Relaxed crystal structures

CaSn(BO3)2 (R-3), relaxed in PBEsol:
{"group": "R-3", "cell": {"a": 4.869, "c": 16.068}, "sites": [["Ca", "3a", 0, 0, 0], ["Sn", "3b", 0, 0, 0.5], ["B", "6c", 0, 0, 0.2394], ["O", "18f", 0.2696, -0.026, 0.2421]]}

CaTi(BO3)2 (P-31c), relaxed in r2SCAN:
{"group": "P-31c", "cell": {"a": 4.81, "c": 10.496}, "sites": [["Ca", "2c", "1/3", "2/3", 0.25], ["Ti", "2b", 0, 0, 0], ["B", "4f", "2/3", "1/3", 0.1049], ["O", "12i", 0.9267, 0.288, 0.1094]]}

CaTi(BO3)2 (C2/c), relaxed in r2SCAN:
{"group": "C2/c", "cell": {"a": 9.049, "b": 8.449, "c": 4.934, "beta": 105.04}, "sites": [["Ca", "4e", 0, 0.3299, 0.25], ["Ti", "4e", 0, 0.8845, 0.25], ["B", "8f", 0.2857, 0.0797, 0.2197], ["O", "8f", 0.1178, 0.0812, 0.1402], ["O", "8f", 0.3577, 0.2383, 0.2952], ["O", "8f", 0.3431, 0.0187, 0.9817]]}
